Relaxed structures from a DFT study of these cases:
- N on O's site with added F near the interface of amorphous SiO2 on amorphous InGaZnO4 (model 2)
- N on O's site near the interface of amorphous SiO2 on amorphous InGaZnO4 (model 2)

They can include metastable forms and reference structures, such as a clean host or a free molecule. Learned potentials proposed many of the starting structures, and made any amorphous part.

A periodic cell (FGa20In20NO149Si35Zn20), relaxed in r2SCAN:
246
Lattice="11 0 0 0 11 0 0 0 26.7144" pbc="T T T"
O 7.014 1.484 0.144
In 8.441 5.829 0.119
In 0.005 9.04 0.053
O 3.549 9.059 0.143
Zn 9.045 1.167 0.234
O 7.264 3.981 0.537
Zn 10.756 3.524 0.573
O 6.732 6.942 0.736
O 6.803 9.515 0.898
Zn 5.931 0.219 0.998
O 9.754 10.545 0.993
Ga 2.571 10.515 1.09
Zn 2.688 7.563 1.222
O 9.722 7.799 1.258
O 3.981 6.228 1.638
Zn 2.383 2.518 1.704
O 4.253 0.066 1.784
O 9.584 2.427 1.79
O 1.46 9.172 1.794
O 1.065 4.058 1.965
O 9.127 5.315 2.104
O 1.647 0.828 2.152
Zn 10.72 6.588 2.342
In 8.483 9.228 2.261
Zn 10.585 0.701 2.441
In 7.911 3.428 2.576
In 5.733 6.649 2.572
O 3.564 3.293 2.937
O 1.508 6.825 2.916
In 2.85 5.213 3.107
O 6.645 1.957 3.328
O 7.492 7.622 3.433
Ga 4.604 10.241 3.435
O 8.948 10.808 3.542
O 6.781 5.046 3.605
Ga 1.683 8.59 3.614
O 3.595 8.721 3.648
In 0.029 3.569 3.692
O 6.402 10.168 3.747
Ga 8.508 5.963 3.839
Zn 4.852 2.341 3.964
Zn 1.94 0.819 4.242
O 0.158 1.62 4.216
O 9.17 4.058 4.425
O 4.465 6.211 4.366
O 10.073 6.774 4.389
O 3.899 0.582 4.495
Ga 7.389 0.656 4.452
O 0.935 10.004 4.587
O 1.558 4.606 4.982
Zn 10.105 0.062 5.129
Zn 6.935 8.652 5.099
Ga 5.779 5.116 5.301
Ga 3.767 7.661 5.423
O 4.644 3.596 5.521
O 1.851 7.795 5.474
O 8.691 1.344 5.676
In 0.343 6.292 5.95
O 5.078 8.95 5.943
Ga 2.841 3.62 6.005
O 2.3 1.849 6.105
O 6.733 6.688 6.062
O 8.339 9.56 6.101
O 6.235 0.923 6.188
O 7.085 4.187 6.388
Ga 1.096 9.456 6.431
In 9.064 3.206 6.491
In 4.402 10.968 6.486
O 0.011 10.982 6.889
O 4.069 6.593 6.968
O 9.633 5.202 7.055
Zn 6.154 2.661 7.22
O 2.699 9.886 7.214
Zn 7.888 0.341 7.311
Ga 1 1.437 7.32
Ga 7.797 5.753 7.303
Zn 5.633 7.663 7.476
O 10.867 8.361 7.457
Ga 9.017 8.772 7.59
O 2.924 4.033 7.766
O 1.262 6.184 7.833
O 10.917 2.912 7.982
O 8.019 2.208 8.15
Ga 3.044 5.835 8.298
O 8.193 7.321 8.34
O 4.45 0.564 8.54
Zn 0.054 4.821 8.652
O 8.27 10.02 8.802
Zn 3.321 2.51 8.887
O 5.418 3.025 8.949
O 1.727 1.258 9.02
O 7.194 5.157 9.025
O 5.399 8.708 8.997
Ga 0.646 7.677 9.142
In 3.536 9.674 9.127
O 2.515 7.769 9.562
O 4.271 5.839 9.718
Ga 0.352 2.183 9.815
O 10.463 6.402 9.753
Ga 8.461 2.546 9.895
Ga 5.625 4.592 9.903
Ga 8.677 5.944 9.884
F 1.696 4.675 10.017
Zn 9.63 10.412 10.136
O 9.807 1.286 10.162
In 6.92 8.849 10.349
In 5.239 1.32 10.383
O 0.121 9.163 10.352
O 9.258 4.154 10.451
O 3.786 2.746 10.82
O 3.323 10.578 10.994
Ga 3.652 7.016 11.099
O 7.211 2.006 11.165
O 8.006 7.07 11.189
O 5.907 10.556 11.318
N 0.804 2.875 11.487
O 8.505 9.672 11.641
Ga 2.535 3.739 11.668
O 5.975 4.745 11.711
In 1.437 10.153 11.664
O 5.309 7.824 11.817
Zn 10.464 4.378 12.061
O 0.803 1.517 12.18
O 2.953 5.596 12.205
In 9.643 7.974 12.333
O 2.68 8.238 12.292
In 7.387 0.286 12.583
O 10.768 6.248 12.624
Zn 6.888 3.358 12.671
In 4.308 9.63 12.687
In 6.73 6.386 12.772
Zn 1.48 6.879 13.048
O 0.179 9.18 13.248
O 2.665 3.37 13.529
O 6.106 1.896 13.595
O 7.997 4.697 13.631
O 2.285 10.61 13.671
O 8.819 0.658 13.924
O 10.24 3.42 13.869
O 8.201 7.527 13.91
In 0.941 2.198 14.107
O 5.546 10.509 14.123
In 3.529 5.068 14.212
O 5.295 6.256 14.382
Si 1.044 9.916 14.429
Si 9.048 4.091 14.734
Si 5.532 0.993 14.811
O 0.098 0.116 15.034
O 2.172 6.479 15.033
Si 9.453 10.978 15.204
O 4.069 1.476 15.314
Si 8.135 8.102 15.425
O 9.014 9.446 15.43
O 3.988 8.27 15.529
O 8.155 3.067 15.619
O 1.409 8.926 15.638
Si 5.276 7.294 15.661
O 6.547 8.254 15.741
O 9.754 5.081 15.827
O 1.643 2.562 15.934
Si 2.489 7.777 15.968
O 6.516 1.08 16.116
Si 3.196 2.469 16.227
O 3.96 4.005 16.162
O 9.116 0.783 16.557
Si 7.878 1.818 16.598
O 8.661 7.215 16.655
O 5.096 6.294 16.925
Si 9.35 5.862 17.185
Si 4.688 4.814 17.425
O 2.522 7.592 17.565
O 3.266 2.03 17.77
O 5.96 3.993 17.898
O 7.853 2.336 18.128
O 8.344 4.987 18.088
O 10.564 6.278 18.168
O 0.802 0.852 18.427
Si 7.398 3.8 18.616
O 3.653 4.901 18.636
Si 2.067 1.843 18.834
Si 2.593 7.991 19.134
O 1.431 3.256 19.288
O 9.891 9.848 19.252
O 2.998 9.533 19.401
Si 10.89 0.116 19.565
Si 10.883 6.626 19.725
O 1.169 7.594 19.767
O 3.691 7.13 19.934
O 2.902 1.143 20.038
Si 3.821 5.541 20.125
O 7.338 3.834 20.22
O 9.964 1.206 20.354
O 0.143 5.222 20.511
O 9.726 7.505 20.459
Si 2.577 10.639 20.524
Si 9.317 9.066 20.602
O 0.98 10.541 20.631
Si 1.288 4.078 20.675
O 5.277 5.324 20.721
O 2.676 4.851 21.025
O 7.724 9.125 20.956
Si 6.46 4.488 21.411
Si 9.418 0.664 21.791
O 1.027 2.959 21.814
O 9.843 10.053 21.836
O 7.795 0.612 21.895
O 3.219 10.459 21.967
Si 7.271 10.081 22.22
O 5.782 3.302 22.265
O 7.322 5.492 22.302
O 5.683 9.931 22.321
O 10.066 1.587 22.941
Si 4.412 10.629 23.019
Si 0.493 2.322 23.191
O 4.853 1.131 23.4
O 9.63 5.027 23.407
O 8.804 7.443 23.365
Si 8.266 5.914 23.542
Si 5.276 2.662 23.632
O 7.878 9.794 23.705
O 1.41 1.256 24.021
O 3.926 3.391 24.206
O 0.488 3.518 24.262
O 0.956 6.042 24.269
Si 8.886 8.708 24.375
O 3.9 9.925 24.369
Si 10.79 4.937 24.503
O 6.449 2.86 24.748
O 3.24 7.358 24.804
O 10.334 9.191 24.825
O 7.588 5.674 24.958
Si 2.067 6.399 25.39
O 5.603 8.34 25.437
Si 4.021 8.672 25.367
Si 1.227 1.276 25.648
Si 3.463 3.551 25.741
O 8.176 8.243 25.785
O 2.743 4.982 25.935
O 10.257 4.952 26.055
O 10.801 1.831 26.186
O 1.558 10.817 26.25
O 2.394 2.372 26.265
Si 6.386 2.947 26.372
Si 6.753 8.285 26.539
O 1.312 7.18 26.586
O 4.776 3.211 26.679

A periodic cell (FGa20In20NO149Si35Zn20, net moment 2 μB), relaxed in r2SCAN:
246
Lattice="11 0 0 0 11 0 0 0 26.7144" pbc="T T T"
In 8.397 5.814 0.078
O 3.519 9.081 0.147
In 10.992 9.058 0.058
Zn 9.024 1.178 0.24
O 6.994 1.47 0.153
O 7.244 3.971 0.516
Zn 10.728 3.536 0.573
O 6.704 6.936 0.73
O 6.803 9.512 0.907
Zn 5.909 0.205 1.005
O 9.74 10.565 1.006
Ga 2.547 10.536 1.111
Zn 2.663 7.588 1.235
O 9.719 7.828 1.262
O 3.963 6.259 1.645
Zn 2.358 2.541 1.7
O 4.232 0.079 1.796
O 9.559 2.44 1.79
O 1.432 9.195 1.81
O 1.035 4.08 1.96
O 9.086 5.34 2.063
O 1.626 0.855 2.171
Zn 10.717 6.587 2.305
In 8.487 9.24 2.27
Zn 10.57 0.726 2.447
In 7.884 3.455 2.561
In 5.711 6.686 2.577
O 3.562 3.332 2.895
O 1.493 6.847 2.923
In 2.838 5.239 3.119
O 6.62 1.988 3.329
O 7.465 7.661 3.437
Ga 4.563 10.276 3.461
O 6.753 5.083 3.609
Ga 1.639 8.617 3.632
O 8.923 10.832 3.554
In 0.017 3.589 3.695
O 3.55 8.761 3.666
Ga 8.488 6 3.799
O 6.361 10.202 3.772
Zn 4.827 2.384 3.948
O 0.123 1.642 4.232
Zn 1.895 0.843 4.298
O 10.063 6.8 4.327
Ga 7.351 0.682 4.447
O 9.136 4.087 4.373
O 4.435 6.255 4.377
O 3.855 0.636 4.495
O 0.884 10.034 4.617
O 1.55 4.606 4.964
Zn 10.066 0.09 5.149
Zn 6.896 8.689 5.123
Ga 5.733 5.154 5.306
Ga 3.727 7.701 5.442
O 4.598 3.619 5.508
O 1.81 7.837 5.482
O 8.632 1.364 5.677
In 0.309 6.322 5.913
Ga 2.789 3.592 6.013
O 5.022 9.013 5.955
O 6.675 6.759 6.074
O 8.312 9.591 6.125
O 6.181 0.977 6.234
O 2.269 1.812 6.228
In 9.017 3.287 6.412
O 7.03 4.243 6.398
In 4.324 0.045 6.496
Ga 1.06 9.498 6.473
O 10.951 0.007 6.919
O 9.566 5.351 6.947
O 4.029 6.634 6.987
O 2.67 9.914 7.245
Zn 7.858 0.381 7.319
Zn 6.129 2.713 7.253
Ga 7.785 5.86 7.274
Ga 0.823 1.533 7.407
O 10.831 3.079 7.526
Zn 5.567 7.721 7.493
O 10.857 8.392 7.515
Ga 9.016 8.835 7.623
O 2.978 4.029 7.761
O 1.261 6.179 7.776
O 7.972 2.261 8.157
Ga 3.042 5.828 8.334
O 8.187 7.394 8.389
Zn 0.076 4.735 8.493
O 4.371 0.669 8.563
Zn 3.254 2.436 8.798
O 8.276 10.093 8.826
O 5.461 3.077 9.047
O 7.235 5.19 8.975
O 5.404 8.812 8.992
O 1.585 1.369 9.087
Ga 0.627 7.586 9.143
In 3.517 9.706 9.14
O 2.491 7.8 9.583
O 4.399 5.962 9.688
O 10.502 6.207 9.693
Ga 8.506 2.56 9.893
Ga 5.713 4.696 9.912
F 2.005 4.987 9.913
Ga 8.688 5.96 9.873
O 9.862 1.324 10.084
Zn 9.648 10.437 10.169
In 5.25 1.343 10.405
In 6.93 8.874 10.354
Ga 0.558 1.82 10.531
O 0.005 8.994 10.457
O 9.053 4.182 10.62
O 3.677 2.739 10.72
O 3.313 10.566 11.01
Ga 3.73 7.076 11.091
O 7.242 1.98 11.156
O 8.049 7.098 11.18
N 0.798 3.5 11.325
O 5.907 10.591 11.333
Ga 2.636 3.989 11.574
O 6.007 4.748 11.73
O 8.505 9.715 11.657
In 1.48 9.905 11.717
O 5.385 7.869 11.825
O 0.768 0.867 12.102
Zn 10.349 4.593 12.063
O 3.084 5.686 12.245
In 9.679 8.056 12.316
O 2.771 8.226 12.308
In 7.408 0.3 12.615
Zn 7.029 3.37 12.627
O 10.808 6.354 12.629
In 4.354 9.68 12.726
In 6.778 6.4 12.771
Zn 1.508 6.955 13.156
O 2.759 3.34 13.356
O 0.347 8.992 13.392
O 6.173 1.953 13.61
O 8.151 4.69 13.59
In 1.052 2.063 13.786
O 10.367 3.382 13.771
O 2.471 10.477 13.802
O 8.916 0.656 13.895
O 8.229 7.542 13.878
O 5.679 10.537 14.119
In 3.568 5.02 14.221
O 5.352 6.211 14.391
Si 1.182 9.852 14.524
Si 9.189 4.033 14.688
Si 5.626 1.021 14.817
O 0.186 0.057 15.006
O 2.23 6.463 15.049
Si 9.545 10.961 15.172
O 4.148 1.452 15.304
Si 8.201 8.085 15.405
O 9.044 9.447 15.394
O 8.274 3.015 15.551
O 4.067 8.208 15.606
O 1.665 2.485 15.659
Si 5.347 7.219 15.694
O 9.87 5.002 15.819
O 6.622 8.173 15.788
O 1.498 8.905 15.789
Si 2.563 7.726 16.038
O 6.602 1.093 16.122
Si 3.165 2.411 16.134
O 3.936 3.958 16.142
O 9.209 0.751 16.538
Si 7.99 1.802 16.572
O 8.82 7.192 16.581
O 5.163 6.19 16.935
Si 9.401 5.807 17.145
Si 4.695 4.723 17.421
O 2.589 7.464 17.621
O 3.134 1.993 17.678
O 5.943 3.858 17.893
O 8.275 5.003 17.979
O 7.971 2.347 18.091
O 10.568 6.171 18.202
O 0.73 0.805 18.4
Si 7.416 3.778 18.572
O 3.657 4.84 18.628
Si 1.994 1.794 18.792
Si 2.597 7.917 19.176
O 1.376 3.208 19.271
O 9.844 9.793 19.26
O 3.008 9.46 19.421
Si 10.847 0.06 19.554
Si 10.876 6.57 19.748
O 1.147 7.559 19.769
O 2.872 1.09 19.962
O 3.66 7.047 20.009
Si 3.821 5.455 20.128
O 7.382 3.827 20.179
O 9.941 1.155 20.358
O 9.709 7.45 20.468
Si 2.558 10.6 20.498
O 0.158 5.182 20.555
Si 9.292 9.01 20.618
O 0.962 10.486 20.595
Si 1.277 4.009 20.674
O 5.289 5.252 20.692
O 2.692 4.731 21.021
O 7.7 9.067 20.978
Si 6.494 4.453 21.381
Si 9.397 0.616 21.796
O 1.008 2.88 21.799
O 9.827 10.005 21.843
O 7.773 0.565 21.888
O 3.193 10.473 21.95
Si 7.24 10.042 22.225
O 5.835 3.271 22.255
O 7.34 5.487 22.255
O 5.65 9.902 22.319
O 10.037 1.547 22.946
Si 4.385 10.621 23.008
Si 0.464 2.285 23.189
O 4.841 1.122 23.377
O 9.628 5.021 23.388
O 8.806 7.434 23.363
Si 8.262 5.904 23.514
Si 5.283 2.646 23.616
O 7.843 9.769 23.714
O 1.382 1.229 24.03
O 3.935 3.387 24.188
O 0.474 3.504 24.234
O 0.951 6.032 24.274
Si 8.867 8.696 24.379
O 3.863 9.927 24.359
Si 10.783 4.925 24.488
O 6.447 2.827 24.743
O 3.227 7.362 24.82
O 10.306 9.2 24.834
O 7.557 5.653 24.915
Si 2.056 6.396 25.401
O 5.583 8.373 25.45
Si 3.996 8.687 25.375
Si 1.203 1.278 25.655
Si 3.456 3.543 25.722
O 8.156 8.21 25.783
O 2.741 4.975 25.926
O 10.232 4.944 26.034
O 10.78 1.843 26.186
O 2.378 2.372 26.251
O 1.528 10.823 26.271
Si 6.369 2.925 26.364
Si 6.737 8.286 26.545
O 1.296 7.174 26.596
O 4.761 3.194 26.665

A periodic cell (FGa20In20NO149Si35Zn20, charge +4), relaxed in r2SCAN:
246
Lattice="11 0 0 0 11 0 0 0 26.7144" pbc="T T T"
O 1.332 7.077 0.043
In 10.964 9.252 0.042
Zn 8.956 1.281 0.184
O 6.982 1.533 0.19
Zn 10.644 3.598 0.479
O 7.18 4.059 0.514
O 6.596 7.005 0.651
O 6.836 9.573 0.842
Zn 5.882 0.211 0.948
Ga 2.527 10.711 1.035
O 9.714 10.726 1.024
Zn 2.807 7.847 1.132
O 9.869 8.001 1.321
Zn 2.293 2.795 1.579
Zn 0.031 6.473 1.635
O 4.194 0.191 1.749
O 9.551 2.588 1.799
O 0.925 4.386 1.819
O 3.938 6.509 1.815
O 1.538 9.295 1.783
O 9.03 5.552 1.973
O 1.587 1.059 2.063
In 8.528 9.349 2.22
Zn 10.55 0.906 2.38
In 7.891 3.672 2.521
In 5.772 6.821 2.566
O 3.334 3.519 2.972
O 1.26 6.918 3.143
In 2.801 5.502 3.249
O 6.594 2.215 3.262
O 7.437 7.84 3.424
Ga 4.483 10.374 3.402
In 0.082 3.754 3.591
Ga 1.553 8.711 3.607
O 6.291 10.338 3.606
O 8.858 10.912 3.607
O 6.763 5.264 3.653
Ga 8.623 6.267 3.709
Zn 4.759 2.531 3.755
O 3.481 8.872 3.762
Zn 1.879 0.947 4.103
O 0.169 1.829 4.204
Ga 7.297 0.844 4.296
O 9.235 4.358 4.275
O 3.783 0.786 4.395
O 0.855 10.171 4.575
O 4.293 6.326 4.663
O 9.813 7.197 4.695
Zn 6.877 8.964 4.988
Zn 10.109 0.336 5.064
O 1.516 4.737 5.051
Ga 5.765 5.204 5.301
O 4.657 3.638 5.456
Ga 3.705 7.907 5.529
O 8.624 1.594 5.584
O 1.774 8.038 5.642
O 6.195 0.944 5.942
In 0.289 6.488 5.86
Ga 2.855 3.761 5.994
O 5.033 9.199 5.968
In 9.033 3.508 6.192
O 6.523 6.694 6.237
O 2.364 2.009 6.332
In 4.231 0.269 6.39
O 8.062 9.674 6.363
O 7.004 4.183 6.521
Ga 0.975 9.657 6.456
O 10.922 0.174 6.887
Zn 6 2.612 6.974
Zn 7.909 0.495 7.059
O 9.4 5.438 7.065
O 2.583 10.254 7.281
Ga 0.833 1.688 7.362
O 10.669 3.111 7.496
Ga 7.619 5.828 7.462
O 3.856 7.363 7.466
Zn 5.888 8.1 7.461
O 10.663 8.547 7.609
O 3.307 4.317 7.711
O 1.178 6.253 7.816
Ga 8.82 8.886 7.808
O 4.831 1.366 8.202
Zn 10.887 4.794 8.367
Ga 2.979 5.986 8.391
O 7.579 1.857 8.482
O 7.749 7.504 8.502
Zn 3.415 2.587 8.717
In 3.471 9.096 8.714
O 1.677 1.794 9.027
O 5.5 9.342 8.974
Ga 0.335 7.591 9.119
O 7.085 4.994 9.194
O 8.135 10.086 9.154
In 6.242 0.48 9.555
O 10.277 6.156 9.626
O 2.049 8.092 9.779
O 4.32 6.187 9.899
Ga 8.6 2.372 9.97
F 1.868 5.074 9.96
O 10.028 1.231 10.08
Ga 8.618 5.607 10.133
Ga 5.531 4.744 10.203
O 4.203 3.427 10.335
Ga 0.734 1.659 10.544
In 6.978 8.621 10.517
Zn 9.566 10.412 10.468
O 10.704 8.805 10.581
O 9.257 3.942 10.71
O 3.361 10.427 10.803
N 3.421 0.767 11.021
O 7.346 1.797 11.219
Ga 2.738 4.053 11.229
O 8.089 6.878 11.333
O 5.972 10.417 11.376
In 1.5 9.404 11.503
Ga 4.011 6.881 11.58
O 1.234 3.099 11.717
O 0.911 0.44 11.916
O 8.477 9.539 11.898
O 6.062 4.729 11.955
O 3.931 1.043 12.066
O 5.576 7.772 12.078
Zn 10.525 4.405 12.183
In 9.738 7.892 12.381
O 2.945 8.094 12.44
O 3.174 5.368 12.46
O 10.991 6.212 12.543
In 7.415 0.201 12.729
Zn 7.054 3.203 12.66
In 4.491 9.668 12.878
In 6.996 6.23 13.062
Zn 1.468 6.903 13.45
O 0.55 8.824 13.42
In 1.004 1.803 13.567
O 8.321 4.514 13.596
O 9.098 0.636 13.818
O 6.271 1.894 13.811
O 2.664 10.433 13.781
O 10.553 3.28 13.896
O 8.487 7.338 14.042
O 5.875 10.445 14.239
O 2.65 2.949 14.442
In 3.658 4.978 14.422
O 5.431 6.17 14.513
Si 1.379 9.788 14.481
Si 9.322 3.943 14.779
O 0.374 0.056 14.864
Si 5.82 0.904 15.007
Si 9.695 10.931 15.11
O 2.34 6.447 15.161
O 9.223 9.407 15.327
Si 8.397 8.036 15.508
O 4.345 1.23 15.607
O 8.404 2.942 15.631
O 4.216 8.159 15.742
Si 3.358 2.454 15.846
O 9.975 4.99 15.849
Si 5.506 7.183 15.827
O 6.797 8.12 15.811
O 1.667 8.92 15.8
O 4.241 3.871 16.16
Si 2.694 7.729 16.161
O 6.834 0.946 16.263
O 9.436 0.706 16.484
Si 8.2 1.721 16.667
O 9.005 7.203 16.719
O 2.261 2.191 16.95
O 5.383 6.13 17.049
Si 9.557 5.775 17.23
Si 4.932 4.646 17.507
O 2.641 7.433 17.712
O 6.143 3.737 17.962
O 8.431 4.939 18.022
O 8.223 2.275 18.169
O 0.47 0.832 18.258
O 10.738 6.121 18.265
Si 1.741 1.829 18.452
O 3.757 4.727 18.572
Si 7.625 3.693 18.654
O 1.308 3.199 19.181
O 2.922 1.051 19.25
Si 2.679 7.882 19.284
O 9.873 9.752 19.286
Si 10.803 0.074 19.536
O 3.145 9.409 19.472
Si 10.97 6.56 19.826
O 1.221 7.577 19.873
O 3.723 6.928 20.038
Si 3.892 5.334 20.096
O 7.562 3.747 20.25
Si 2.669 10.765 20.234
O 9.912 1.15 20.363
O 9.771 7.421 20.502
O 1.079 10.653 20.454
Si 1.311 3.941 20.627
O 5.386 5.104 20.566
O 0.249 5.168 20.621
Si 9.342 8.981 20.656
O 2.773 4.571 20.952
O 7.751 9.026 21.001
Si 6.585 4.409 21.366
O 3.368 0.007 21.654
O 1.032 2.802 21.733
Si 9.397 0.609 21.806
O 9.897 10.012 21.849
O 7.778 0.537 21.881
O 7.354 5.552 22.169
O 5.633 9.904 22.211
Si 7.227 10.022 22.197
O 5.919 3.255 22.272
Si 4.402 10.72 22.85
O 10.012 1.577 22.942
Si 0.446 2.309 23.14
O 9.619 5.054 23.343
O 8.86 7.462 23.348
Si 8.259 5.949 23.438
O 4.982 1.087 23.491
Si 5.35 2.644 23.628
O 7.797 9.756 23.706
O 1.357 1.269 24.008
O 3.71 9.866 24.041
O 3.965 3.362 24.158
O 0.479 3.562 24.165
O 0.941 6.093 24.339
Si 10.769 4.975 24.44
Si 8.86 8.721 24.359
O 6.477 2.897 24.776
O 7.48 5.688 24.802
O 10.273 9.283 24.84
O 3.197 7.399 24.905
Si 3.962 8.8 25.219
O 5.564 8.551 25.36
Si 2.064 6.388 25.459
Si 1.135 1.355 25.608
Si 3.464 3.539 25.672
O 8.15 8.183 25.766
O 2.787 4.979 25.923
O 10.174 5.024 25.986
O 10.71 1.923 26.139
O 2.329 2.423 26.223
O 1.426 10.901 26.252
Si 6.34 2.966 26.38
Si 6.701 8.363 26.468
O 4.723 3.177 26.677
In 8.273 5.858 26.663
O 3.505 9.303 26.694

A periodic cell (FGa20In20NO149Si35Zn20, charge +2, net moment 2 μB), relaxed in r2SCAN:
246
Lattice="11 0 0 0 11 0 0 0 26.7144" pbc="T T T"
O 4.779 3.24 0.02
In 8.444 5.855 0.003
In 0.033 9.141 0.014
O 3.578 9.138 0.108
Zn 9.087 1.286 0.218
O 7.058 1.56 0.243
Zn 10.854 3.613 0.512
O 7.266 4.064 0.553
O 6.729 6.96 0.694
O 6.875 9.547 0.847
Zn 5.935 0.196 0.855
O 9.796 10.677 0.988
Ga 2.597 10.593 1.063
Zn 2.724 7.65 1.193
O 9.79 7.974 1.279
O 4.286 0.162 1.722
Zn 2.49 2.594 1.687
O 4.017 6.319 1.654
O 9.688 2.565 1.796
O 1.514 9.255 1.792
O 1.177 4.162 1.896
O 9.16 5.467 2.012
O 1.697 0.924 2.151
In 8.542 9.376 2.237
Zn 10.797 6.713 2.258
Zn 10.655 0.814 2.41
In 7.987 3.564 2.533
In 5.778 6.744 2.553
O 1.553 6.922 2.937
O 3.536 3.358 3.071
In 2.889 5.313 3.1
O 6.73 2.171 3.419
O 7.514 7.761 3.394
Ga 4.647 10.355 3.369
In 0.131 3.658 3.592
O 6.863 5.185 3.634
Ga 1.747 8.697 3.601
O 3.663 8.824 3.649
O 8.996 10.954 3.554
Ga 8.583 6.145 3.738
O 6.443 10.315 3.712
Zn 4.922 2.464 3.994
Zn 1.996 0.944 4.234
O 0.21 1.745 4.241
O 9.283 4.233 4.301
O 10.123 6.945 4.339
Ga 7.446 0.79 4.428
O 4.524 6.292 4.405
O 3.953 0.689 4.456
O 1.013 10.112 4.595
O 1.603 4.73 4.98
Zn 6.981 8.786 5.03
Zn 10.169 0.195 5.116
Ga 5.874 5.235 5.312
Ga 3.826 7.743 5.42
O 1.935 7.897 5.492
O 4.736 3.708 5.631
O 8.729 1.493 5.721
In 0.395 6.447 5.897
O 5.144 9.028 5.917
Ga 2.865 3.727 5.994
O 2.358 1.945 6.141
O 6.79 6.798 6.113
O 8.37 9.658 6.066
O 6.276 1.033 6.164
In 9.161 3.441 6.239
In 4.453 0.028 6.401
Ga 1.169 9.592 6.431
O 7.202 4.298 6.472
O 0.056 0.088 6.893
O 9.64 5.477 6.984
Zn 6.15 2.8 7.117
O 4.147 6.696 7.056
Zn 7.966 0.458 7.24
O 2.792 9.946 7.221
Ga 0.892 1.669 7.269
Ga 7.859 5.935 7.367
Zn 5.705 7.821 7.443
O 10.937 8.424 7.389
O 10.798 3.147 7.548
Ga 9.122 8.893 7.519
O 2.893 4.108 7.795
O 1.298 6.251 7.872
Ga 3.08 5.914 8.291
O 4.595 0.638 8.463
O 7.72 2.041 8.522
Zn 10.978 4.88 8.467
O 8.257 7.535 8.45
Zn 3.519 2.422 8.61
O 8.436 10.192 8.726
O 1.825 1.48 8.865
O 5.378 3.176 8.947
O 5.479 8.792 9.005
O 7.217 5.378 9.1
Ga 0.675 7.746 9.121
In 3.607 9.757 9.113
O 2.615 7.75 9.594
O 10.535 6.396 9.724
In 6.094 1.268 9.81
O 10.143 1.516 9.887
Ga 5.707 4.706 9.91
Ga 8.746 2.675 9.956
O 3.937 5.466 10.011
Ga 8.741 6.109 10.037
Zn 9.899 10.591 9.955
In 7.205 8.937 10.117
O 0.377 9.348 10.127
Ga 0.853 1.978 10.274
F 1.226 3.884 10.489
O 9.203 4.324 10.681
N 3.585 2.565 10.762
O 3.28 10.57 10.948
O 6.147 10.573 11.153
O 4.518 2.006 11.348
O 7.589 2.012 11.271
Ga 2.929 4.392 11.345
O 7.919 7.213 11.296
Ga 3.413 7.322 11.258
O 8.764 9.839 11.441
O 5.987 4.722 11.752
O 5.144 7.857 11.77
In 1.416 10.147 11.803
O 0.966 1.214 11.873
O 2.638 5.975 12.27
Zn 9.902 4.809 12.499
O 2.634 8.545 12.537
In 4.49 9.802 12.452
In 7.569 0.281 12.559
Zn 6.995 3.348 12.683
O 10.556 6.578 12.745
In 9.344 8.282 12.739
In 6.432 6.502 12.761
O 2.837 3.552 12.971
Zn 1.251 7.244 13.28
O 0.178 9.241 13.41
O 6.393 1.775 13.591
In 1.354 2.185 13.68
O 10.482 3.186 13.729
O 8.287 4.347 13.774
O 7.982 7.232 14.021
O 1.816 0.156 14.065
O 8.399 10.202 14.073
O 5.341 10.535 14.123
In 3.142 5.062 14.361
O 5.059 6.231 14.422
Si 5.446 1.042 14.696
Si 0.779 10.114 14.698
Si 9.324 3.604 14.828
O 3.982 1.717 14.908
O 1.983 6.631 15.09
O 1.953 3.349 15.346
O 10.56 10.874 15.422
Si 9.083 10.218 15.536
O 8.563 2.392 15.604
Si 8.008 7.54 15.633
O 3.928 8.299 15.646
Si 5.135 7.242 15.743
O 1.423 9.104 15.756
O 10.014 4.58 15.943
O 6.5 8.065 15.896
O 9.161 8.638 15.914
Si 3.239 2.64 16.008
O 6.17 1.272 16.129
Si 2.41 7.888 16.062
O 4.227 3.959 16.195
Si 7.69 1.475 16.648
O 8.287 6.313 16.622
O 8.331 0.003 16.701
O 4.926 6.296 17.03
Si 9.477 5.399 17.25
O 2.823 1.843 17.306
Si 4.911 4.754 17.467
O 2.383 7.577 17.623
O 6.381 4.205 17.708
O 7.698 2.046 18.147
O 10.53 6.288 18.101
O 0.588 0.775 18.333
O 8.882 4.372 18.33
Si 1.895 1.733 18.62
Si 7.536 3.567 18.656
O 3.974 4.523 18.738
O 1.375 3.171 19.138
Si 2.551 7.874 19.204
O 9.847 9.744 19.276
O 3.029 9.376 19.544
Si 10.804 0.041 19.562
O 2.899 1.037 19.676
Si 10.835 6.549 19.7
O 3.661 6.9 19.818
O 1.129 7.499 19.851
Si 3.854 5.346 20.145
O 7.205 3.669 20.207
O 9.886 1.127 20.357
O 0.093 5.104 20.412
O 9.665 7.405 20.445
Si 2.582 10.649 20.447
Si 1.229 3.951 20.561
Si 9.276 8.971 20.63
O 0.983 10.565 20.577
O 2.623 4.687 20.938
O 5.229 5.273 20.933
O 7.687 9.053 20.991
Si 6.466 4.398 21.446
O 0.975 2.818 21.691
Si 9.395 0.587 21.816
O 9.835 9.974 21.844
O 7.776 0.548 21.929
O 3.234 10.755 21.896
O 7.432 5.414 22.205
Si 7.221 10.029 22.231
O 5.864 3.2 22.332
O 5.627 9.926 22.3
O 10.067 1.52 22.949
Si 4.384 10.666 23.004
Si 0.494 2.278 23.131
O 9.711 5.039 23.329
O 8.848 7.427 23.321
Si 8.326 5.886 23.458
O 4.906 1.085 23.573
Si 5.322 2.629 23.707
O 7.82 9.728 23.719
O 1.427 1.251 24.001
O 3.978 3.406 24.231
O 0.552 3.525 24.151
O 1.021 6.058 24.26
Si 8.896 8.683 24.342
O 3.785 9.858 24.257
Si 10.857 4.942 24.43
O 6.484 2.867 24.823
O 10.318 9.23 24.804
O 7.612 5.623 24.857
O 3.312 7.322 24.867
Si 4.036 8.698 25.335
Si 2.094 6.406 25.416
O 5.638 8.456 25.407
Si 1.24 1.317 25.619
Si 3.487 3.57 25.752
O 8.213 8.154 25.759
O 2.741 4.979 25.975
O 10.289 4.971 25.976
O 10.829 1.913 26.152
O 2.427 2.376 26.259
O 1.538 10.859 26.252
Si 6.395 2.991 26.43
Si 6.787 8.305 26.503
O 1.329 7.214 26.596
